Relaxed point defects in SrGaSbO (R3m)

Each is one defect in a periodic cell, named by the atoms that it adds and removes. Nearby atoms may have rearranged, and its site needn't be the most stable one. Unless it was free, the lattice is the bulk crystal's, which may come from another functional.

Ga in place of one O atom (Ga13O11Sb12Sr12, charge +3), loosely relaxed in r2SCAN+rVV10:
48
Lattice="-8.4004 2.425 -6.119 -2.1001 -8.4874 -6.119 -10.5005 1.2125 6.119" pbc="T T T"
Sb -8.524 -4.873 -9.46
Sb -12.514 -4.844 -9.542
Ga -10.526 -6.085 -8.122
O -12.578 -2.306 -6.759
O -6.16 -6.064 -6.744
O -8.348 -2.264 -6.71
Sr -13.015 -4.605 -6.207
Sr -10.48 -1.123 -6.153
Sr -16.927 -4.824 -6.122
Sr -8.007 -4.597 -6.145
Sr -8.396 2.391 -6.114
Ga -10.555 -6.065 -5.136
Sb -8.498 -7.233 -3.757
Sb -14.716 -3.665 -3.561
Sb -10.499 -3.647 -3.637
Sb -6.239 -3.631 -3.574
Sb -2.048 -3.618 -3.606
Sb -16.78 -0.137 -3.55
Sb -12.654 0.022 -3.603
Sb -4.25 0.046 -3.611
Sb -8.381 0.083 -3.391
Ga -10.546 -1.14 -2.558
Ga -12.536 2.408 -2.556
Ga -12.585 -4.901 -2.549
Ga -16.788 -4.84 -2.478
Ga -8.351 -4.811 -2.534
Ga -4.12 -4.77 -2.498
Ga -14.659 -1.249 -2.478
Ga -6.259 -1.22 -2.496
Ga -18.909 -1.171 -2.449
O -2.06 -1.146 -0.756
O -12.569 -4.948 -0.705
O -8.409 -4.864 -0.687
O -10.601 -1.387 -0.72
O -16.822 2.436 -0.729
O -12.806 2.481 -0.732
O -6.221 -1.298 -0.644
O -14.68 -1.246 -0.632
Sr -12.632 -0.009 -0.074
Sr -4.177 0.005 -0.053
Sr -14.6 -3.659 -0.024
Sr -10.543 -3.749 -0.014
Sr -6.29 -3.655 -0.029
Sr -8.426 -0.521 -0.043
Sr -16.735 0.054 -0.023
Sb -10.452 1.134 2.397
Ga -8.372 -0.098 3.546
Ga -12.701 0.018 3.526

Ga in place of one O atom (Ga13O11Sb12Sr12, charge -1, atomic moments summing to 0.9 μB), loosely relaxed in r2SCAN+rVV10:
48
Lattice="-8.4004 2.425 -6.119 -2.1001 -8.4874 -6.119 -10.5005 1.2125 6.119" pbc="T T T"
Sb -12.576 -4.896 -9.573
Sb -8.481 -4.889 -9.597
Ga -10.506 -6.07 -8.127
O -6.125 -6.079 -6.799
O -12.638 -2.315 -6.784
O -8.322 -2.268 -6.796
Sr -16.897 -4.828 -6.152
Sr -12.969 -4.652 -6.155
Sr -7.982 -4.61 -6.213
Sr -10.498 -1.231 -6.135
Sr -8.444 2.395 -6.093
Ga -10.452 -6.037 -5.569
Sb -8.403 -7.276 -3.682
Sb -10.502 -3.652 -3.68
Sb -6.252 -3.608 -3.584
Sb -2.098 -3.63 -3.565
Sb -4.186 -0.002 -3.566
Sb -14.719 -3.593 -3.546
Sb -16.77 -0.035 -3.546
Sb -12.575 0.011 -3.504
Sb -8.428 0.039 -3.455
Ga -12.589 -4.879 -2.589
Ga -8.381 -4.84 -2.597
Ga -16.79 -4.851 -2.545
Ga -4.174 -4.861 -2.531
Ga -10.521 -1.282 -2.452
Ga -18.897 -1.192 -2.542
Ga -14.666 -1.19 -2.471
Ga -6.293 -1.181 -2.532
Ga -12.667 2.437 -2.449
O -12.575 -4.923 -0.716
O -8.401 -4.856 -0.722
O -6.217 -1.301 -0.666
O -16.847 2.479 -0.717
O -10.578 -1.35 -0.572
O -14.706 -1.22 -0.607
O -2.13 -1.236 -0.569
O -12.757 2.416 -0.569
Sr -14.6 -3.66 -0.022
Sr -10.526 -3.737 -0.032
Sr -6.306 -3.642 -0.027
Sr -8.407 -0.419 -0.039
Sr -12.602 -0.005 -0.016
Sr -4.207 0.007 -0.018
Sr -16.764 0.094 -0.022
Sb -10.539 1.189 2.442
Ga -8.415 0.03 3.529
Ga -12.568 0.015 3.674

Ga in place of one O atom (Ga13O11Sb12Sr12, charge -3), loosely relaxed in r2SCAN+rVV10:
48
Lattice="-8.4004 2.425 -6.119 -2.1001 -8.4874 -6.119 -10.5005 1.2125 6.119" pbc="T T T"
Sb -12.623 -4.9 -9.565
Sb -8.509 -4.906 -9.613
Ga -10.555 -6.076 -8.052
O -6.102 -6.082 -6.827
O -12.658 -2.293 -6.8
O -8.31 -2.25 -6.822
Sr -12.96 -4.647 -6.154
Sr -7.963 -4.601 -6.241
Sr -16.898 -4.831 -6.145
Sr -10.505 -1.247 -6.14
Sr -8.455 2.39 -6.051
Ga -10.409 -6.013 -5.624
Sb -8.403 -7.267 -3.767
Sb -10.493 -3.679 -3.775
Sb -6.245 -3.596 -3.594
Sb -14.712 -3.581 -3.541
Sb -2.094 -3.6 -3.545
Sb -16.753 -0.028 -3.545
Sb -12.555 0.007 -3.476
Sb -4.161 -0.022 -3.55
Sb -8.468 0.015 -3.432
Ga -8.39 -4.851 -2.651
Ga -16.793 -4.859 -2.574
Ga -12.561 -4.896 -2.628
Ga -4.167 -4.866 -2.551
Ga -18.895 -1.196 -2.572
Ga -14.651 -1.179 -2.465
Ga -6.305 -1.161 -2.549
Ga -10.543 -1.386 -2.364
Ga -12.753 2.445 -2.366
O -8.417 -4.866 -0.766
O -12.565 -4.944 -0.743
O -6.213 -1.322 -0.679
O -16.862 2.502 -0.743
O -14.728 -1.232 -0.596
O -10.597 -1.343 -0.455
O -2.158 -1.253 -0.458
O -12.756 2.396 -0.457
Sr -14.593 -3.67 -0.022
Sr -10.528 -3.74 -0.018
Sr -6.319 -3.644 -0.034
Sr -8.405 -0.407 -0.038
Sr -12.61 -0.012 0.017
Sr -4.223 0.005 -0.027
Sr -16.77 0.11 -0.024
Sb -10.464 1.234 2.267
Ga -8.412 0.068 3.489
Ga -12.438 0.091 3.766

Ga in place of one O atom (Ga13O11Sb12Sr12, charge -2, atomic moments summing to 0.4 μB), loosely relaxed in r2SCAN+rVV10:
48
Lattice="-8.4004 2.425 -6.119 -2.1001 -8.4874 -6.119 -10.5005 1.2125 6.119" pbc="T T T"
Sb -12.592 -4.888 -9.57
Sb -8.495 -4.9 -9.593
Ga -10.56 -6.09 -8.074
O -6.097 -6.092 -6.82
O -12.65 -2.323 -6.778
O -8.319 -2.242 -6.811
Sr -7.916 -4.576 -6.243
Sr -16.908 -4.828 -6.146
Sr -12.957 -4.687 -6.149
Sr -10.508 -1.242 -6.129
Sr -8.46 2.387 -6.06
Ga -10.374 -5.988 -5.597
Sb -8.411 -7.28 -3.72
Sb -10.506 -3.666 -3.722
Sb -14.719 -3.591 -3.551
Sb -6.24 -3.599 -3.577
Sb -16.771 -0.033 -3.55
Sb -2.1 -3.599 -3.547
Sb -12.573 0.006 -3.487
Sb -4.164 -0.024 -3.55
Sb -8.434 0.031 -3.442
Ga -16.79 -4.868 -2.565
Ga -12.582 -4.891 -2.607
Ga -8.384 -4.847 -2.63
Ga -18.908 -1.189 -2.558
Ga -4.163 -4.863 -2.53
Ga -14.673 -1.192 -2.474
Ga -6.294 -1.166 -2.527
Ga -10.525 -1.316 -2.444
Ga -12.693 2.44 -2.441
O -8.413 -4.865 -0.751
O -12.574 -4.944 -0.728
O -6.235 -1.306 -0.657
O -16.866 2.491 -0.724
O -10.583 -1.371 -0.554
O -14.722 -1.228 -0.607
O -2.163 -1.253 -0.47
O -12.776 2.416 -0.55
Sr -10.53 -3.752 -0.026
Sr -14.592 -3.665 -0.023
Sr -6.319 -3.648 -0.038
Sr -8.434 -0.382 -0.029
Sr -12.6 -0.008 -0.016
Sr -4.224 0.004 -0.013
Sr -16.767 0.105 -0.021
Sb -10.49 1.218 2.329
Ga -8.423 0.044 3.515
Ga -12.471 0.074 3.756

Ga in place of one Sr atom (Ga13O12Sb12Sr11, charge -1), loosely relaxed in r2SCAN+rVV10:
48
Lattice="-8.4004 2.425 -6.119 -2.1001 -8.4874 -6.119 -10.5005 1.2125 6.119" pbc="T T T"
Sb -12.603 -4.876 -9.669
Sb -8.405 -4.881 -9.69
Ga -10.5 -6.075 -8.642
O -10.51 -6.091 -6.765
O -6.312 -6.087 -6.746
O -12.598 -2.456 -6.721
O -8.388 -2.476 -6.743
Sr -16.836 -4.876 -6.131
Sr -12.613 -4.883 -6.128
Sr -8.411 -4.891 -6.143
Sr -4.209 -4.874 -6.127
Sr -10.486 -1.256 -6.129
Sr -6.309 -1.252 -6.127
Ga -8.399 2.172 -6.05
Sb -8.411 -7.308 -3.551
Sb -10.488 -3.659 -3.586
Sb -14.722 -3.649 -3.573
Sb -16.81 -0.017 -3.554
Sb -8.398 -0.017 -3.56
Sb -6.298 -3.654 -3.537
Sb -2.094 -3.656 -3.531
Sb -12.595 -0.015 -3.539
Sb -4.187 -0.029 -3.535
Ga -16.816 -4.864 -2.494
Ga -8.402 -4.876 -2.5
Ga -4.192 -4.875 -2.471
Ga -12.605 -4.836 -2.474
Ga -18.894 -1.255 -2.492
Ga -14.7 -1.222 -2.489
Ga -10.488 -1.239 -2.502
Ga -6.289 -1.222 -2.477
Ga -12.597 2.421 -2.478
O -12.607 -4.581 -0.665
O -8.387 -4.874 -0.637
O -2.143 -1.306 -0.605
O -14.7 -1.225 -0.623
O -10.49 -1.228 -0.636
O -6.292 -1.225 -0.61
O -16.738 2.322 -0.624
O -12.614 2.394 -0.611
Sr -10.504 -3.663 -0.015
Sr -6.304 -3.662 -0.019
Sr -12.601 -0.034 -0.011
Sr -8.401 -0.021 -0.009
Sr -4.166 -0.023 -0.013
Sb -10.509 1.208 2.614
Ga -8.418 -0.014 3.649
Ga -12.576 -0.02 3.666

Ga in place of one Sb atom (Ga26O25Sb24Sr25, charge -2), relaxed in r2SCAN+rVV10:
100
Lattice="-10.5005 -6.0625 6.119 0 12.1249 6.119 -10.5005 6.0625 -6.119" pbc="T T T"
Sb -14.698 3.638 -3.511
Sb -10.499 3.634 -3.507
Sb -6.299 3.638 -3.513
Sb -12.603 7.28 -3.507
Sb -8.395 7.279 -3.506
Sb -10.499 10.919 -3.512
Ga -10.499 6.063 -2.459
O -16.804 2.421 -0.619
O -12.602 2.412 -0.597
O -8.394 2.413 -0.596
O -4.192 2.422 -0.617
O -14.711 6.067 -0.597
O -10.498 6.063 -0.592
O -6.285 6.067 -0.596
O -12.606 9.711 -0.596
O -8.39 9.711 -0.597
O -10.497 13.35 -0.616
Sr -14.715 3.629 0.002
Sr -10.499 3.626 0.015
Sr -6.283 3.629 0.003
Sr -12.609 7.281 0.014
Sr -8.389 7.281 0.014
Sr -10.498 10.933 0.001
Sb -12.559 -2.451 2.609
Sb -8.439 -2.451 2.609
Sb -14.695 1.218 2.603
Sb -10.499 1.199 2.595
Sb -6.304 1.219 2.603
Sb -12.598 4.846 2.594
Sb -8.399 4.849 2.596
Sb -16.792 4.852 2.602
Sb -4.206 4.853 2.602
Sb -18.894 8.54 2.611
Sb -14.705 8.488 2.594
Sb -10.497 8.484 2.596
Sb -6.292 8.491 2.594
Sb -2.103 8.541 2.612
Sb -16.828 12.097 2.607
Sb -12.592 12.116 2.604
Sb -8.407 12.117 2.604
Sb -4.171 12.098 2.607
Ga -12.602 -0.036 3.639
Ga -8.397 -0.037 3.638
Ga -10.498 3.622 3.642
Ga -16.828 7.288 3.639
Ga -12.608 7.275 3.64
Ga -8.386 7.278 3.644
Ga -4.169 7.289 3.639
Ga -14.719 10.923 3.641
Ga -6.28 10.924 3.642
Ga -16.792 0.003 3.655
Ga -4.207 0.004 3.654
Ga -18.894 3.644 3.654
Ga -14.693 3.639 3.659
Ga -6.305 3.64 3.659
Ga -2.104 3.645 3.654
Ga -10.499 10.896 3.665
Ga -12.6 14.54 3.654
Ga -8.398 14.541 3.655
O -10.498 -3.642 5.534
O -12.592 -0.003 5.508
O -8.405 -0.004 5.507
O -14.683 3.647 5.522
O -10.499 3.611 5.499
O -6.314 3.647 5.522
O -16.797 7.283 5.507
O -12.621 7.286 5.498
O -8.374 7.288 5.501
O -4.197 7.283 5.507
O -18.896 10.917 5.533
O -14.701 10.906 5.509
O -10.499 10.892 5.527
O -6.295 10.908 5.51
O -2.102 10.916 5.532
Sr -12.573 -2.442 6.094
Sr -8.424 -2.443 6.093
Sr -14.671 1.223 6.14
Sr -10.499 1.21 6.146
Sr -6.327 1.222 6.139
Sr -16.777 4.869 6.138
Sr -4.221 4.869 6.138
Sr -18.898 8.52 6.093
Sr -14.7 8.486 6.146
Sr -6.295 8.487 6.148
Sr -2.098 8.52 6.093
Sr -16.822 12.111 6.094
Sr -12.603 12.096 6.143
Sr -8.395 12.096 6.143
Sr -4.175 12.111 6.095
Sr -12.549 4.878 6.195
Sr -8.449 4.878 6.196
Sr -10.499 8.425 6.198
Ga -10.5 6.057 8.59
Ga -10.498 1.245 9.748
Ga -14.679 8.473 9.747
Ga -6.319 8.473 9.745
Ga -12.371 4.994 9.761
Ga -8.629 4.993 9.762
Ga -10.499 8.209 9.763
Sr -10.5 6.06 12.23
